Relaxed structures from a DFT study of W on Ti's site in Ti (P63/mmc)

They can include metastable forms and reference structures, such as a clean host or a free molecule. Learned potentials proposed many of the starting structures, and made any amorphous part.

A periodic cell (Ti95W), relaxed in PBEsol:
96
Lattice="11.6032 0 0 -5.8016 10.0487 0 0 0 13.7671" pbc="T T T"
Ti 8.68 1.635 1.141
Ti 2.793 1.718 1.142
Ti 5.78 1.679 1.142
W -0.208 1.806 1.143
Ti -1.426 4.237 1.141
Ti 1.47 4.187 1.142
Ti 4.358 4.171 1.142
Ti 7.258 4.186 1.142
Ti -2.913 6.722 1.142
Ti -0.005 6.714 1.142
Ti 2.9 6.703 1.142
Ti 5.822 6.705 1.142
Ti -1.487 9.236 1.142
Ti 1.44 9.214 1.142
Ti 4.365 9.198 1.142
Ti -4.442 9.288 1.142
Ti 4.332 0.848 3.42
Ti 7.249 0.826 3.441
Ti 10.194 0.802 3.431
Ti 1.413 0.861 3.438
Ti 0.051 3.338 3.431
Ti 5.835 3.347 3.44
Ti 8.751 3.325 3.403
Ti 7.274 5.838 3.439
Ti -1.439 5.877 3.441
Ti 1.452 5.867 3.431
Ti 4.37 5.853 3.423
Ti -2.917 8.39 3.419
Ti -0.007 8.382 3.433
Ti 2.9 8.375 3.431
Ti 2.95 3.373 3.458
Ti 5.808 8.322 3.458
Ti 0.002 1.677 5.739
Ti 2.898 1.676 5.725
Ti 5.795 1.668 5.725
Ti 8.705 1.672 5.719
Ti -1.444 4.192 5.72
Ti 1.464 4.195 5.735
Ti 4.377 4.187 5.741
Ti 7.285 4.171 5.729
Ti -2.896 6.713 5.725
Ti 0.011 6.704 5.733
Ti 2.921 6.691 5.72
Ti 5.817 6.68 5.741
Ti -4.351 9.218 5.725
Ti -1.453 9.216 5.723
Ti 1.454 9.205 5.733
Ti 4.354 9.2 5.736
Ti 1.463 0.833 8.026
Ti 4.354 0.843 8.026
Ti 7.259 0.843 8.025
Ti 10.143 0.826 8.026
Ti 2.906 3.346 8.026
Ti 5.822 3.345 8.026
Ti 8.731 3.336 8.026
Ti 0.007 3.368 8.026
Ti -1.449 5.859 8.025
Ti 1.465 5.869 8.026
Ti 4.354 5.863 8.026
Ti 7.269 5.851 8.026
Ti -2.901 8.374 8.026
Ti -0.007 8.382 8.026
Ti 2.904 8.362 8.026
Ti 5.811 8.375 8.026
Ti 0.002 1.677 10.314
Ti 2.898 1.676 10.327
Ti 5.795 1.668 10.326
Ti 8.705 1.672 10.332
Ti -1.445 4.193 10.33
Ti 1.464 4.196 10.317
Ti 4.377 4.187 10.31
Ti 7.285 4.171 10.323
Ti -2.896 6.714 10.326
Ti 0.011 6.705 10.317
Ti 2.92 6.691 10.331
Ti 5.816 6.681 10.31
Ti -4.351 9.218 10.327
Ti -1.453 9.216 10.329
Ti 1.455 9.205 10.317
Ti 4.354 9.2 10.317
Ti 4.332 0.848 12.632
Ti 7.249 0.826 12.61
Ti 10.193 0.802 12.621
Ti 1.413 0.862 12.614
Ti 0.05 3.338 12.62
Ti 5.835 3.347 12.612
Ti 8.75 3.326 12.646
Ti 2.95 3.374 12.594
Ti 7.274 5.838 12.612
Ti -1.439 5.877 12.609
Ti 1.452 5.868 12.621
Ti 4.37 5.854 12.629
Ti 5.809 8.322 12.594
Ti -2.917 8.39 12.632
Ti -0.007 8.382 12.618
Ti 2.9 8.374 12.621
